Relaxed crystal structures

PaNBr (R-3m), relaxed in optB86b-vdW:
{"group": "R-3m", "cell": {"a": 3.901, "c": 29.998}, "sites": [["Pa", "6c", 0, 0, 0.2122], ["N", "6c", 0, 0, 0.1383], ["Br", "6c", 0, 0, 0.3857]]}

HoOF (R-3m), relaxed in optB86b-vdW:
{"group": "R-3m", "cell": {"a": 3.776, "c": 18.803}, "sites": [["Ho", "6c", 0, 0, 0.2414], ["O", "6c", 0, 0, 0.1214], ["F", "6c", 0, 0, 0.3697]]}

HfNCl (R-3m), relaxed in optB86b-vdW:
{"group": "R-3m", "cell": {"a": 3.574, "c": 27.716}, "sites": [["Hf", "6c", 0, 0, 0.1196], ["N", "6c", 0, 0, 0.1976], ["Cl", "6c", 0, 0, 0.3878]]}

NdOF (R-3m), relaxed in optB86b-vdW:
{"group": "R-3m", "cell": {"a": 3.964, "c": 19.739}, "sites": [["Nd", "6c", 0, 0, 0.2419], ["O", "6c", 0, 0, 0.1217], ["F", "6c", 0, 0, 0.3699]]}

ThNCl (R-3m), relaxed in optB86b-vdW:
{"group": "R-3m", "cell": {"a": 4.012, "c": 28.445}, "sites": [["Th", "6c", 0, 0, 0.2182], ["N", "6c", 0, 0, 0.135], ["Cl", "6c", 0, 0, 0.3836]]}

SmSI (R-3m), relaxed in optB86b-vdW:
{"group": "R-3m", "cell": {"a": 4.548, "c": 32.622}, "sites": [["Sm", "6c", 0, 0, 0.1117], ["S", "6c", 0, 0, 0.1982], ["I", "6c", 0, 0, 0.3838]]}

Tl2O (R-3m), relaxed in optB86b-vdW:
{"group": "R-3m", "cell": {"a": 3.555, "c": 38.15}, "sites": [["Tl", "6c", 0, 0, 0.1227], ["Tl", "6c", 0, 0, 0.2898], ["O", "6c", 0, 0, 0.4166]]}

HfNI (R-3m), relaxed in optB86b-vdW:
{"group": "R-3m", "cell": {"a": 3.689, "c": 31.464}, "sites": [["Hf", "6c", 0, 0, 0.207], ["N", "6c", 0, 0, 0.1389], ["I", "6c", 0, 0, 0.3898]]}

HfNBr (R-3m), relaxed in optB86b-vdW:
{"group": "R-3m", "cell": {"a": 3.61, "c": 29.407}, "sites": [["Hf", "6c", 0, 0, 0.2107], ["N", "6c", 0, 0, 0.1372], ["Br", "6c", 0, 0, 0.3887]]}

GaGeTe (R-3m), relaxed in optB86b-vdW:
{"group": "R-3m", "cell": {"a": 4.085, "c": 35.037}, "sites": [["Ga", "6c", 0, 0, 0.2481], ["Ge", "6c", 0, 0, 0.1781], ["Te", "6c", 0, 0, 0.3819]]}

ZrNBr (R-3m), relaxed in optB86b-vdW:
{"group": "R-3m", "cell": {"a": 3.642, "c": 29.384}, "sites": [["Zr", "6c", 0, 0, 0.1224], ["N", "6c", 0, 0, 0.1962], ["Br", "6c", 0, 0, 0.3883]]}

ZrNCl (R-3m), relaxed in optB86b-vdW:
{"group": "R-3m", "cell": {"a": 3.607, "c": 27.705}, "sites": [["Zr", "6c", 0, 0, 0.1193], ["N", "6c", 0, 0, 0.1977], ["Cl", "6c", 0, 0, 0.3876]]}
